Relaxed point defects in Al2BiSb (I-42d)

Each is one defect in a periodic cell, named by the atoms that it adds and removes. Nearby atoms may have rearranged, and its site needn't be the most stable one. Unless it was free, the lattice is the bulk crystal's, which may come from another functional.

One Sb vacancy (Al24Bi12Sb11, charge +3), relaxed in r2SCAN+rVV10:
47
Lattice="3.1234 -9.3701 -6.2447 3.1234 9.3701 -6.2447 9.3701 -3.1234 6.2447" pbc="T T T"
Bi 6.165 -3.16 -9.433
Al 4.371 1.822 -8.166
Al 8.091 -1.814 -8.146
Al 4.712 -4.804 -7.804
Sb 6.256 -6.27 -6.248
Bi 9.333 -3.113 -6.161
Bi 3.117 3.115 -6.179
Al 13.999 -4.657 -4.761
Al 4.74 -7.853 -4.75
Al 7.713 -4.734 -4.663
Al 11.019 -1.521 -4.734
Al 4.782 4.715 -4.717
Al 4.407 -1.858 -4.373
Al 8.082 1.859 -4.325
Sb 6.285 -9.319 -3.159
Bi 3.209 -6.228 -3.177
Sb 12.437 -3.187 -3.18
Bi 9.37 -6.247 -3.124
Sb 6.276 -3.155 -3.08
Bi 9.419 -0.085 -3.051
Bi 3.102 0.085 -3.088
Sb 6.198 3.176 -3.071
Bi 9.358 6.244 -3.116
Al 10.938 -10.87 -1.601
Al 7.856 -7.887 -1.553
Al 10.863 -4.599 -1.556
Al 1.545 -1.631 -1.577
Al 4.663 -4.618 -1.509
Al 7.769 -1.615 -1.494
Al 4.731 1.604 -1.502
Al 10.958 1.643 -1.539
Al 7.803 4.668 -1.524
Bi 12.485 -6.254 -0.106
Sb 9.413 -9.373 -0.025
Bi 6.274 -6.254 -0.048
Sb 3.125 -3.087 -0.012
Sb 9.334 -3.139 0.015
Bi 6.275 0.021 0.049
Sb 9.361 3.129 -0.014
Al 10.882 -7.796 1.54
Al 7.854 -4.692 1.593
Al 4.653 -1.569 1.555
Al 10.813 -1.58 1.552
Al 7.895 1.593 1.581
Sb 9.379 -6.264 3.102
Sb 9.375 0.009 3.108
Bi 9.364 -3.119 6.19

One Sb vacancy (Al24Bi12Sb11, charge -3), relaxed in r2SCAN+rVV10:
47
Lattice="3.1234 -9.3701 -6.2447 3.1234 9.3701 -6.2447 9.3701 -3.1234 6.2447" pbc="T T T"
Bi 6.251 0.02 -12.453
Bi 6.374 -2.997 -9.264
Bi 6.144 2.93 -9.145
Al 4.677 -4.615 -7.802
Al 7.467 -0.805 -7.542
Al 5.149 0.6 -7.334
Bi 9.271 -2.917 -6.364
Sb 6.238 -6.179 -6.26
Bi 3.301 2.895 -6.31
Sb 6.242 6.202 -6.255
Bi 9.211 3.039 -6.229
Bi 3.238 -3.009 -6.085
Al 7.343 0.965 -5.096
Al 5.037 -0.928 -5.016
Al 7.748 -4.544 -4.74
Al 4.705 4.634 -4.653
Al 4.75 -7.714 -4.633
Al 13.996 -4.744 -4.647
Al 11.022 -1.596 -4.636
Sb 6.182 -2.935 -3.277
Sb 6.303 2.968 -3.266
Bi 9.331 0.039 -3.205
Sb 6.237 -9.354 -3.116
Bi 9.344 -6.174 -3.15
Bi 3.124 -0.018 -3.142
Sb 12.505 3.085 -3.112
Bi 9.379 6.221 -3.131
Sb 12.581 -3.139 -3.049
Al 4.701 -4.596 -1.686
Al 7.785 -7.804 -1.567
Al 7.828 -1.629 -1.605
Al 10.98 1.504 -1.556
Al 4.65 1.664 -1.594
Al 7.716 4.593 -1.634
Al 10.929 -10.859 -1.545
Al 10.979 -4.664 -1.53
Al 1.56 -1.612 -1.542
Sb 9.375 -9.334 0.02
Sb 9.361 -3.145 0.008
Bi 6.218 -0.004 -0.027
Sb 9.372 3.107 -0.036
Al 7.828 -4.774 1.513
Al 7.828 1.583 1.547
Al 10.965 -7.86 1.628
Al 4.598 -1.578 1.565
Al 10.871 -1.526 1.581
Sb 9.355 0.061 3.137

One Sb vacancy (Al24Bi12Sb11, charge +1), loosely relaxed in r2SCAN+rVV10:
47
Lattice="3.1234 -9.3701 -6.2447 3.1234 9.3701 -6.2447 9.3701 -3.1234 6.2447" pbc="T T T"
Bi 6.264 -3.074 -9.313
Sb 9.325 0.009 -9.306
Bi 6.254 3.044 -9.309
Al 4.692 -4.74 -7.808
Al 7.689 -1.36 -7.664
Al 4.901 1.307 -7.593
Bi 3.154 3.07 -6.261
Bi 9.256 3.075 -6.286
Sb 6.26 -6.226 -6.241
Bi 3.213 -3.069 -6.222
Bi 9.372 -3.072 -6.22
Al 7.533 1.364 -4.866
Al 4.916 -1.328 -4.834
Al 4.774 -7.799 -4.685
Al 7.766 -4.664 -4.675
Al 14.018 -4.683 -4.695
Al 4.735 4.703 -4.695
Al 11.064 -1.548 -4.637
Sb 6.249 -3.041 -3.2
Bi 3.158 0.035 -3.181
Bi 9.299 -0.039 -3.174
Sb 6.202 3.066 -3.19
Bi 9.372 -6.243 -3.117
Sb 12.581 -3.134 -3.035
Al 10.948 -10.865 -1.56
Al 4.663 -4.573 -1.633
Al 10.942 -4.642 -1.551
Al 1.58 -1.617 -1.608
Al 10.904 1.604 -1.628
Al 7.797 4.595 -1.634
Al 7.806 -7.853 -1.55
Al 7.781 -1.634 -1.533
Al 4.674 1.621 -1.544
Sb 9.403 -9.344 0.003
Sb 9.339 -3.169 -0.001
Sb 3.112 -3.109 -0.022
Bi 0.035 0.012 -0.027
Bi 6.21 -0.008 0.031
Sb 9.362 3.117 -0.001
Al 10.839 -1.563 1.549
Al 10.909 -7.81 1.606
Al 7.803 -4.73 1.554
Al 4.576 -1.577 1.599
Al 7.855 1.561 1.561
Sb 9.362 -6.252 3.103
Bi 6.242 -3.116 3.123
Sb 9.368 0.016 3.115

One Sb vacancy (Al24Bi12Sb11, charge -1), relaxed in r2SCAN+rVV10:
47
Lattice="3.1234 -9.3701 -6.2447 3.1234 9.3701 -6.2447 9.3701 -3.1234 6.2447" pbc="T T T"
Bi 6.265 -3.108 -9.431
Sb 9.316 0.012 -9.394
Bi 6.228 3.093 -9.376
Al 7.3 -1.012 -7.881
Al 5.171 0.983 -7.866
Al 4.695 -4.633 -7.783
Bi 9.182 -2.856 -6.379
Bi 3.316 2.825 -6.356
Sb 6.225 6.2 -6.264
Bi 3.129 -9.349 -6.25
Sb 6.279 -6.138 -6.228
Bi 9.09 2.858 -6.157
Bi 3.406 -2.843 -6.12
Al 4.784 -7.73 -4.722
Al 13.952 -4.735 -4.743
Al 7.809 -4.549 -4.679
Al 11.012 -1.516 -4.745
Al 4.714 4.596 -4.734
Al 5.271 -1.02 -4.61
Al 7.236 1.018 -4.633
Sb 12.512 -3.124 -3.17
Bi 9.373 -6.193 -3.096
Sb 6.258 -3.08 -3.082
Bi 9.348 -0.062 -3.108
Bi 3.166 0.015 -3.079
Sb 6.222 3.075 -3.143
Sb 12.49 3.084 -3.111
Bi 9.353 6.241 -3.126
Al 10.955 -10.851 -1.589
Al 7.739 -7.831 -1.572
Al 4.69 -4.674 -1.569
Al 1.563 -1.622 -1.563
Al 10.99 1.493 -1.563
Al 7.716 4.669 -1.584
Al 11.003 -4.617 -1.516
Al 7.856 -1.689 -1.473
Al 4.659 1.673 -1.501
Sb 9.333 3.081 -0.068
Sb 9.427 -9.273 -0.045
Bi 6.231 -0.011 0.02
Sb 9.342 -3.24 0.1
Al 10.991 -7.694 1.527
Al 7.725 -4.852 1.569
Al 4.573 -1.588 1.562
Al 10.9 -1.587 1.584
Al 7.845 1.57 1.582
Sb 9.412 0.049 3.124

One Sb vacancy (Al24Bi12Sb11, charge -2, atomic moments summing to 0.4 μB), loosely relaxed in r2SCAN+rVV10:
47
Lattice="3.1234 -9.3701 -6.2447 3.1234 9.3701 -6.2447 9.3701 -3.1234 6.2447" pbc="T T T"
Bi 6.249 0.029 -12.435
Bi 6.365 -2.989 -9.228
Bi 6.156 2.891 -9.08
Al 4.674 -4.675 -7.838
Al 7.56 -0.905 -7.513
Al 5.239 0.575 -7.016
Sb 6.232 -6.22 -6.292
Bi 9.32 -2.964 -6.298
Bi 3.309 2.949 -6.307
Sb 6.247 6.236 -6.251
Sb 12.483 -0.001 -6.199
Al 7.526 1.295 -5.207
Al 4.715 -1.225 -5.061
Al 7.716 -4.588 -4.767
Al 4.716 4.677 -4.651
Al 4.744 -7.714 -4.618
Al 14.005 -4.709 -4.61
Al 11.065 -1.635 -4.565
Sb 6.156 -2.928 -3.349
Bi 9.308 0.048 -3.267
Sb 6.291 3.002 -3.265
Bi 9.341 -6.188 -3.189
Bi 3.068 -0.022 -3.164
Sb 6.246 -9.332 -3.096
Sb 12.506 3.102 -3.116
Sb 12.677 -3.121 -2.905
Al 4.67 -4.546 -1.729
Al 7.782 -1.599 -1.663
Al 7.825 -7.806 -1.562
Al 10.949 -4.667 -1.57
Al 10.957 1.535 -1.585
Al 4.654 1.626 -1.631
Al 7.757 4.599 -1.636
Al 10.938 -10.854 -1.532
Al 1.538 -1.605 -1.522
Bi 6.204 -6.18 -0.068
Sb 9.361 -3.105 -0.064
Bi 6.206 -0.006 -0.035
Sb 9.389 3.127 -0.011
Bi 12.445 -6.312 0.076
Al 7.885 -4.696 1.521
Al 10.864 -1.512 1.532
Al 7.83 1.578 1.518
Al 4.603 -1.567 1.581
Al 10.913 -7.946 1.701
Bi 6.271 -3.128 3.12
Sb 9.34 0.04 3.101

One Sb vacancy (Al24Bi12Sb11, charge -4, atomic moments summing to 0.5 μB), relaxed in r2SCAN+rVV10:
47
Lattice="3.1234 -9.3701 -6.2447 3.1234 9.3701 -6.2447 9.3701 -3.1234 6.2447" pbc="T T T"
Bi 6.351 -3.009 -9.25
Sb 9.291 -0.032 -9.284
Bi 6.144 2.981 -9.169
Al 4.66 -4.647 -7.8
Al 7.361 -0.929 -7.386
Al 5.254 0.775 -7.238
Sb 6.231 -6.216 -6.253
Bi 9.292 -2.971 -6.331
Bi 3.271 2.971 -6.335
Sb 6.247 6.219 -6.26
Bi 3.142 -9.358 -6.216
Sb 12.488 0.017 -6.214
Bi 9.217 3.037 -6.2
Bi 3.239 -3.015 -6.094
Al 7.194 1.006 -5.212
Al 5.221 -1.027 -5.144
Al 7.763 -4.602 -4.717
Al 4.692 4.661 -4.654
Al 4.745 -7.737 -4.601
Al 13.992 -4.72 -4.628
Al 11.016 -1.611 -4.601
Sb 6.197 -2.985 -3.262
Bi 9.274 0.079 -3.27
Sb 6.293 2.99 -3.268
Bi 3.207 -0.066 -3.237
Bi 9.36 -6.214 -3.119
Sb 12.492 3.112 -3.12
Bi 9.363 6.228 -3.138
Sb 12.636 -3.086 -3
Al 4.725 -4.608 -1.66
Al 1.597 -1.585 -1.586
Al 7.834 -1.616 -1.631
Al 10.933 1.524 -1.58
Al 4.639 1.652 -1.627
Al 7.705 4.595 -1.621
Al 10.922 -10.87 -1.542
Al 7.76 -7.832 -1.548
Al 11.007 -4.647 -1.54
Sb 9.378 -3.118 -0.01
Bi 6.211 -0.002 -0.033
Sb 9.365 3.129 -0.028
Al 7.837 -4.742 1.493
Al 7.835 1.573 1.543
Al 10.951 -7.838 1.612
Al 4.568 -1.543 1.586
Al 10.915 -1.526 1.567
Sb 9.357 0.028 3.125

One Bi vacancy (Al24Bi11Sb12, charge +3), relaxed in r2SCAN+rVV10:
47
Lattice="3.1234 -9.3701 -6.2447 3.1234 9.3701 -6.2447 9.3701 -3.1234 6.2447" pbc="T T T"
Bi 6.32 -3.134 -9.347
Sb 9.408 -0.049 -9.342
Bi 6.168 3.146 -9.329
Al 4.663 -4.698 -7.781
Al 7.795 -1.464 -7.755
Al 4.695 1.459 -7.756
Sb 6.263 -6.227 -6.304
Bi 9.339 -3.119 -6.24
Sb 6.257 0.011 -6.202
Sb 12.483 -0.01 -6.203
Bi 9.368 3.112 -6.242
Sb 6.248 6.229 -6.18
Al 7.733 -4.67 -4.668
Al 4.747 -1.553 -4.668
Al 10.942 -1.573 -4.691
Al 7.762 1.574 -4.66
Al 4.725 4.624 -4.692
Al 5.043 -7.486 -4.364
Al 13.703 -4.999 -4.393
Sb 12.462 3.091 -3.158
Bi 9.343 6.159 -3.161
Bi 9.371 -6.243 -3.146
Sb 6.223 -3.123 -3.122
Sb 12.477 -3.077 -3.121
Bi 9.37 -0.001 -3.129
Bi 3.137 0.086 -3.136
Sb 6.246 3.124 -3.121
Al 10.624 -10.594 -1.892
Al 1.871 -1.9 -1.863
Al 7.828 -7.844 -1.555
Al 10.91 -4.622 -1.577
Al 7.809 -1.628 -1.594
Al 10.959 1.565 -1.568
Al 4.698 -4.627 -1.548
Al 4.739 1.614 -1.533
Al 7.743 4.643 -1.539
Sb 9.368 3.109 -0.091
Bi 12.496 -6.192 -0.013
Sb 9.36 -3.12 -0.039
Bi 6.285 -0.011 -0.019
Bi 12.491 -0.03 -0.007
Al 10.902 -7.779 1.503
Al 7.899 -4.686 1.503
Al 10.836 -1.576 1.515
Al 4.666 -1.535 1.531
Al 7.863 1.581 1.538
Sb 9.418 0.034 3.089

One Bi vacancy (Al24Bi11Sb12, charge -3), relaxed in r2SCAN+rVV10:
47
Lattice="3.1234 -9.3701 -6.2447 3.1234 9.3701 -6.2447 9.3701 -3.1234 6.2447" pbc="T T T"
Bi 6.157 -2.982 -9.513
Al 4.644 -4.723 -7.975
Al 7.8 -1.46 -7.906
Al 4.648 1.545 -7.902
Sb 6.229 -6.158 -6.308
Bi 9.372 -3.08 -6.311
Sb 6.217 0.029 -6.326
Al 3.162 9.34 -6.212
Al 4.627 -7.79 -4.869
Al 13.903 -4.475 -4.909
Al 10.973 -1.414 -4.764
Al 4.68 4.763 -4.753
Al 7.774 -4.662 -4.725
Al 4.728 -1.549 -4.744
Al 7.687 1.631 -4.744
Sb 6.23 -9.297 -3.215
Bi 3.099 -6.18 -3.208
Sb 6.24 -3.106 -3.157
Sb 12.384 -3.072 -3.178
Bi 3.11 0.014 -3.186
Bi 9.289 0.055 -3.153
Sb 6.168 3.177 -3.17
Bi 9.369 -6.275 -3.139
Al 7.832 4.688 -1.693
Al 4.626 -4.584 -1.584
Al 10.886 -4.593 -1.566
Al 1.408 -1.465 -1.581
Al 4.654 1.634 -1.573
Al 10.881 1.698 -1.604
Al 7.846 -7.942 -1.525
Al 7.767 -1.583 -1.544
Sb 9.511 -9.532 -0.154
Bi 6.242 -6.207 -0.054
Bi 12.452 0.03 -0.071
Bi 12.466 -6.264 -0.049
Sb 9.33 -3.101 0.02
Sb 3.068 -3.025 -0.047
Sb 9.26 3.119 -0.014
Bi 6.197 0.008 0.054
Al 10.732 -7.829 1.474
Al 7.72 -4.582 1.631
Al 10.819 -1.458 1.583
Al 7.95 1.456 1.649
Al 4.65 -1.655 1.664
Sb 9.334 -6.199 3.051
Sb 9.258 -0.192 3.309
Bi 6.442 -2.897 3.389

One Bi vacancy (Al24Bi11Sb12, charge +1), relaxed in r2SCAN+rVV10:
47
Lattice="3.1234 -9.3701 -6.2447 3.1234 9.3701 -6.2447 9.3701 -3.1234 6.2447" pbc="T T T"
Bi 6.264 -3.059 -9.436
Sb 9.305 -0.031 -9.421
Bi 6.193 3.081 -9.418
Al 4.663 -4.698 -7.867
Al 7.787 -1.504 -7.78
Al 4.665 1.487 -7.794
Sb 6.183 -6.269 -6.307
Bi 9.345 -3.16 -6.251
Bi 3.128 3.135 -6.252
Sb 6.21 -0.008 -6.217
Sb 12.51 -0.022 -6.24
Sb 6.232 6.287 -6.215
Al 4.617 -7.9 -4.829
Al 14.138 -4.558 -4.847
Al 7.703 -4.726 -4.687
Al 10.964 -1.561 -4.694
Al 7.744 1.557 -4.689
Al 4.76 4.684 -4.682
Al 4.707 -1.578 -4.646
Sb 12.555 -3.106 -3.217
Bi 9.377 -6.247 -3.141
Sb 6.243 -3.126 -3.124
Bi 3.065 -0.005 -3.057
Bi 9.365 0.001 -3.129
Sb 6.252 3.12 -3.128
Al 7.794 -7.883 -1.631
Al 4.665 -4.639 -1.613
Al 10.974 -4.613 -1.621
Al 7.816 -1.623 -1.557
Al 4.687 1.624 -1.576
Al 10.935 1.621 -1.579
Al 7.812 4.613 -1.564
Al 11.063 -11.008 -1.386
Al 1.436 -1.461 -1.361
Bi 6.249 -6.251 -0.004
Bi 12.488 -6.23 -0.017
Sb 9.408 -3.123 -0.038
Bi 6.272 0.023 -0.001
Sb 9.424 3.148 -0.004
Al 7.905 -4.683 1.548
Al 10.854 -7.763 1.567
Al 4.676 -1.551 1.588
Al 10.888 -1.562 1.559
Al 7.903 1.553 1.604
Sb 9.394 -6.173 3.203
Bi 6.318 -3.134 3.183
Sb 9.374 -0.079 3.181

One Bi vacancy (Al24Bi11Sb12, charge -1), relaxed in r2SCAN+rVV10:
47
Lattice="3.1234 -9.3701 -6.2447 3.1234 9.3701 -6.2447 9.3701 -3.1234 6.2447" pbc="T T T"
Bi 6.106 -2.879 -9.652
Al 4.669 -4.678 -7.966
Al 7.745 -1.509 -7.899
Al 4.661 1.507 -7.882
Sb 6.229 -6.204 -6.354
Bi 9.348 -3.116 -6.313
Sb 6.205 -0.004 -6.279
Sb 12.519 0.007 -6.159
Al 4.723 -8.271 -5.329
Al 13.96 -4.193 -5.23
Al 7.757 -4.714 -4.727
Al 4.74 -1.585 -4.677
Al 10.901 -1.506 -4.661
Al 7.717 1.575 -4.73
Al 4.692 4.764 -4.714
Bi 3.201 -6.473 -3.37
Sb 6.195 -9.37 -3.229
Sb 12.462 -3.117 -3.214
Sb 6.221 3.164 -3.195
Bi 9.388 -6.27 -3.13
Sb 6.275 -3.142 -3.138
Bi 3.145 0.005 -3.078
Bi 9.319 0.069 -3.088
Bi 9.468 6.216 -2.985
Al 4.666 -4.728 -1.689
Al 7.81 -7.917 -1.608
Al 10.949 -4.619 -1.576
Al 4.728 1.668 -1.595
Al 10.948 1.705 -1.557
Al 7.799 4.556 -1.57
Al 7.793 -1.612 -1.521
Al 1.601 -1.086 -1.032
Al 10.995 -11.402 -0.907
Bi 12.491 -6.262 -0.011
Bi 6.294 -6.245 0.013
Sb 3.151 -3.111 -0.017
Sb 9.395 -3.115 0.007
Bi 6.233 0.005 0.05
Bi 12.48 0.008 -0.022
Sb 9.346 3.09 0.069
Al 7.951 -4.699 1.639
Al 4.676 -1.639 1.647
Al 10.871 -1.546 1.629
Al 10.879 -7.744 1.697
Al 7.918 1.425 1.708
Sb 9.526 -6.014 3.398
Sb 9.29 -0.262 3.396

One Bi vacancy (Al24Bi11Sb12, charge -2, atomic moments summing to 0.5 μB), loosely relaxed in r2SCAN+rVV10:
47
Lattice="3.1234 -9.3701 -6.2447 3.1234 9.3701 -6.2447 9.3701 -3.1234 6.2447" pbc="T T T"
Bi 6.145 -2.974 -9.53
Al 4.652 -4.707 -7.969
Al 7.776 -1.458 -7.909
Al 4.633 1.537 -7.881
Sb 6.242 -6.142 -6.32
Bi 9.355 -3.078 -6.334
Sb 6.203 0.028 -6.315
Al 3.123 -9.359 -6.244
Al 4.64 -7.771 -4.903
Al 13.893 -4.501 -4.939
Al 10.967 -1.459 -4.778
Al 7.768 -4.643 -4.737
Al 4.722 -1.546 -4.735
Al 7.687 1.618 -4.747
Al 4.679 4.749 -4.734
Sb 6.197 -9.296 -3.228
Bi 3.09 -6.204 -3.191
Bi 9.362 -6.245 -3.158
Sb 6.238 -3.096 -3.159
Sb 12.401 -3.076 -3.188
Bi 3.112 0.023 -3.15
Bi 9.31 0.052 -3.174
Sb 6.184 3.171 -3.168
Al 7.827 4.664 -1.673
Al 7.816 -7.902 -1.584
Al 4.633 -4.584 -1.603
Al 10.884 -4.587 -1.578
Al 7.779 -1.581 -1.565
Al 1.45 -1.508 -1.56
Al 4.677 1.64 -1.561
Al 10.887 1.672 -1.6
Sb 9.465 -9.477 -0.155
Bi 12.474 -6.233 -0.056
Bi 6.236 -6.202 -0.035
Sb 9.33 -3.087 0.013
Sb 3.092 -3.048 -0.005
Bi 6.212 -0.001 0.045
Bi 12.44 0.028 -0.04
Sb 9.26 3.086 -0.011
Al 10.782 -7.816 1.464
Al 7.752 -4.586 1.625
Al 10.813 -1.478 1.6
Al 4.666 -1.637 1.676
Al 7.929 1.447 1.661
Sb 9.341 -6.207 3.074
Sb 9.256 -0.185 3.342
Bi 6.441 -2.923 3.411

One Bi vacancy (Al24Bi11Sb12, charge -4, atomic moments summing to 0.3 μB), loosely relaxed in r2SCAN+rVV10:
47
Lattice="3.1234 -9.3701 -6.2447 3.1234 9.3701 -6.2447 9.3701 -3.1234 6.2447" pbc="T T T"
Bi 6.136 -3.002 -9.509
Al 4.663 -4.748 -7.939
Al 7.786 -1.487 -7.9
Al 4.638 1.555 -7.896
Sb 6.215 -6.213 -6.275
Bi 9.365 -3.091 -6.301
Sb 6.207 0.025 -6.321
Al 4.54 -7.958 -4.976
Al 14.053 -4.405 -4.993
Al 10.988 -1.439 -4.755
Al 7.763 -4.684 -4.724
Al 4.716 -1.541 -4.728
Al 7.689 1.616 -4.738
Al 4.692 4.767 -4.737
Sb 6.196 -9.311 -3.217
Bi 3.132 -6.244 -3.233
Sb 6.237 -3.111 -3.159
Sb 12.439 -3.095 -3.203
Bi 9.304 0.043 -3.152
Sb 6.194 3.181 -3.167
Bi 9.366 -6.268 -3.13
Bi 3.092 -0.02 -3.132
Al 7.858 4.69 -1.672
Al 4.609 -4.6 -1.598
Al 10.911 -4.583 -1.583
Al 4.661 1.64 -1.578
Al 10.882 1.699 -1.596
Al 7.798 -7.916 -1.526
Al 7.765 -1.586 -1.543
Al 1.341 -1.43 -1.437
Sb 9.469 -9.479 -0.151
Bi 12.47 -6.262 -0.045
Bi 6.23 -6.184 -0.024
Sb 9.344 -3.101 0.011
Sb 3.089 -3.033 -0.037
Bi 12.445 0.031 -0.044
Sb 9.312 3.154 0.004
Bi 6.209 0.019 0.054
Al 10.756 -7.838 1.501
Al 10.828 -1.482 1.61
Al 7.968 1.492 1.635
Al 7.77 -4.598 1.652
Al 4.676 -1.662 1.692
Sb 9.375 -6.208 3.092
Sb 9.251 -0.179 3.307
Bi 6.51 -2.908 3.425
Al 9.131 -2.881 5.919

One Al vacancy (Al23Bi12Sb12, charge -3), relaxed in r2SCAN+rVV10:
47
Lattice="3.1234 -9.3701 -6.2447 3.1234 9.3701 -6.2447 9.3701 -3.1234 6.2447" pbc="T T T"
Bi 6.225 -3.08 -9.367
Al 7.908 -1.454 -7.87
Al 4.765 1.611 -7.902
Al 4.781 -4.787 -7.757
Sb 6.247 -0.001 -6.299
Bi 9.354 -3.139 -6.233
Bi 3.13 3.108 -6.248
Sb 6.087 -6.404 -6.113
Bi 3.359 -9.14 -5.984
Al 7.673 -4.76 -4.764
Al 14.064 -4.602 -4.794
Al 11.021 -1.574 -4.697
Al 4.74 -1.55 -4.703
Al 7.745 1.571 -4.724
Al 4.733 4.724 -4.679
Bi 3.337 -6.447 -3.374
Sb 6.111 -9.231 -3.268
Bi 9.322 -6.263 -3.113
Sb 6.227 -3.155 -3.14
Sb 12.525 -3.13 -3.126
Bi 3.121 -0.018 -3.082
Bi 9.362 -0.008 -3.137
Sb 6.241 3.119 -3.137
Al 4.553 -4.689 -1.651
Al 7.762 -8.001 -1.604
Al 10.944 -4.645 -1.575
Al 7.773 -1.629 -1.562
Al 10.925 1.625 -1.553
Al 7.814 4.633 -1.569
Al 4.621 1.713 -1.507
Al 11.019 -10.968 -1.449
Al 1.447 -1.544 -1.447
Bi 6.243 -6.251 -0.078
Sb 9.413 -9.359 0.012
Bi 12.484 -6.286 0.005
Sb 3.126 -3.108 -0.017
Sb 9.369 -3.132 -0.006
Bi 6.201 -0.005 0.004
Sb 9.36 3.12 0.017
Al 7.837 -4.709 1.55
Al 10.869 -1.564 1.594
Al 7.851 1.545 1.584
Al 10.925 -7.868 1.691
Al 4.553 -1.529 1.652
Sb 9.367 -6.225 3.134
Bi 6.273 -3.101 3.128
Sb 9.365 0.001 3.163

One interstitial Sb atom (Al24Bi12Sb13, charge -1), loosely relaxed in r2SCAN+rVV10:
49
Lattice="3.1234 -9.3701 -6.2447 3.1234 9.3701 -6.2447 9.3701 -3.1234 6.2447" pbc="T T T"
Bi 6.284 -3.057 -9.309
Sb 9.365 0.042 -9.317
Al 4.924 1.197 -8.026
Al 4.647 -4.757 -7.851
Al 7.776 -1.422 -7.733
Bi 4.116 3.578 -7.313
Sb 6.299 -6.232 -6.341
Bi 15.571 -3.168 -6.221
Bi 9.304 -3.064 -6.205
Bi 9.311 3.16 -6.235
Sb 6.255 -0.032 -6.127
Sb 12.359 0.023 -6.114
Sb 6.251 6.333 -6.149
Al 4.889 -7.892 -4.85
Al 4.645 4.647 -4.757
Al 13.943 -4.778 -4.697
Al 7.708 -4.679 -4.668
Al 4.674 -1.612 -4.673
Al 10.908 -1.567 -4.567
Al 7.751 1.596 -4.64
Bi 3.311 -6.321 -3.32
Sb 12.459 -3.219 -3.155
Sb 6.187 3.156 -3.193
Bi 9.351 -6.244 -3.129
Sb 6.185 -3.143 -3.101
Bi 3.088 -0.05 -3.095
Sb 12.374 3.176 -3.123
Bi 9.31 6.293 -3.094
Bi 9.314 0.012 -3.034
Al 4.708 1.619 -1.63
Al 7.653 4.716 -1.584
Al 7.785 -7.812 -1.517
Al 10.919 -4.667 -1.531
Al 4.59 -4.615 -1.532
Al 1.518 -1.658 -1.534
Al 7.728 -1.62 -1.542
Al 10.882 1.602 -1.464
Al 10.754 -10.9 -1.361
Sb 9.299 -3.158 -0.053
Sb 9.229 3.201 -0.092
Bi 12.44 -6.318 0.025
Bi 6.238 0.052 0.008
Sb 11.455 0.58 1.022
Al 7.794 -4.623 1.56
Al 4.636 -1.462 1.601
Al 7.888 1.575 1.575
Al 10.81 -7.832 1.67
Al 10.628 -1.737 1.739
Sb 9.147 -0.068 3.301

One interstitial Sb atom (Al24Bi12Sb13, charge -3), loosely relaxed in r2SCAN+rVV10:
49
Lattice="3.1234 -9.3701 -6.2447 3.1234 9.3701 -6.2447 9.3701 -3.1234 6.2447" pbc="T T T"
Bi 7.262 -3.421 -8.859
Al 4.951 -4.65 -7.875
Al 4.997 1.26 -7.906
Al 8.001 -1.294 -7.463
Al 3.92 7.02 -7.063
Sb 6.363 -6.275 -6.272
Bi 3.265 -3.099 -6.266
Sb 6.295 6.151 -6.231
Sb 6.282 -0.014 -6.052
Bi 9.57 -2.801 -5.898
Al 13.517 -4.519 -5.211
Al 4.663 4.342 -5.076
Al 4.838 -7.815 -4.724
Al 7.811 -4.588 -4.725
Al 7.916 1.478 -4.658
Al 4.629 -1.459 -4.509
Al 11.362 -1.405 -4.353
Sb 6.158 2.922 -3.375
Bi 3.198 -6.267 -3.197
Bi 9.42 -6.204 -3.156
Sb 12.408 3.029 -3.181
Sb 6.287 -9.336 -3.078
Sb 12.656 -3.305 -3.063
Sb 6.243 -3.117 -3.133
Bi 9.45 -0.022 -2.992
Bi 9.24 6.249 -3.021
Bi 2.813 -0.2 -2.886
Al 11.025 -10.703 -1.778
Al 6.887 4.931 -1.793
Al 4.622 1.499 -1.716
Al 7.882 -7.816 -1.572
Al 4.713 -4.642 -1.594
Al 10.931 -4.634 -1.483
Al 7.799 -1.66 -1.519
Al 10.75 1.792 -1.401
Bi 12.493 -0.375 -0.558
Sb 8.713 3.448 -0.51
Bi 12.426 -12.349 -0.078
Sb 9.478 -9.334 -0.034
Bi 6.287 -6.24 -0.009
Bi 6.214 0.017 -0.025
Sb 9.36 -3.122 0.075
Sb 11.668 2.537 1.02
Al 7.904 1.719 1.376
Al 10.945 -7.757 1.527
Al 11.098 -1.588 1.496
Al 7.807 -4.638 1.64
Al 4.627 -1.568 1.568
Sb 9.56 0.196 2.897

One interstitial Sb atom (Al24Bi12Sb13, charge -2, atomic moments summing to 0.4 μB), loosely relaxed in r2SCAN+rVV10:
49
Lattice="3.1234 -9.3701 -6.2447 3.1234 9.3701 -6.2447 9.3701 -3.1234 6.2447" pbc="T T T"
Bi 7.182 -3.617 -8.743
Al 4.887 1.337 -7.913
Al 4.807 -4.705 -7.832
Al 7.932 -1.326 -7.616
Al 3.952 7.092 -7.052
Sb 6.286 -6.306 -6.256
Bi 3.21 -3.088 -6.264
Bi 9.478 -2.938 -6.071
Sb 6.258 -0.014 -6.138
Al 13.575 -4.406 -5.151
Al 4.788 4.422 -4.949
Al 4.775 -7.807 -4.687
Al 7.766 -4.645 -4.743
Al 7.912 1.44 -4.683
Al 4.64 -1.46 -4.546
Al 11.226 -1.492 -4.529
Sb 6.222 2.902 -3.319
Bi 3.16 -6.231 -3.171
Bi 9.384 -6.215 -3.161
Sb 6.262 -3.103 -3.164
Sb 6.277 -9.342 -3.119
Sb 12.562 -3.234 -3.064
Sb 12.432 3.046 -3.149
Bi 9.311 6.288 -3.116
Bi 9.496 -0.015 -3.03
Bi 2.845 -0.225 -2.876
Al 10.986 -10.668 -1.771
Al 7.276 4.825 -1.833
Al 4.597 1.524 -1.698
Al 7.84 -7.816 -1.576
Al 4.729 -4.616 -1.609
Al 7.827 -1.633 -1.562
Al 10.9 -4.642 -1.506
Al 10.899 1.722 -1.359
Sb 8.91 3.36 -0.406
Bi 12.54 -0.299 -0.299
Bi 12.42 -12.286 -0.109
Bi 6.228 0.035 -0.067
Sb 9.433 -9.322 -0.044
Bi 6.263 -6.234 -0.012
Sb 3.193 -3.188 0.002
Sb 9.358 -3.118 0.05
Sb 11.772 2.714 1.161
Al 7.865 1.702 1.398
Al 10.911 -7.756 1.528
Al 4.643 -1.532 1.526
Al 7.842 -4.669 1.607
Al 11.031 -1.632 1.573
Sb 9.491 0.173 2.901
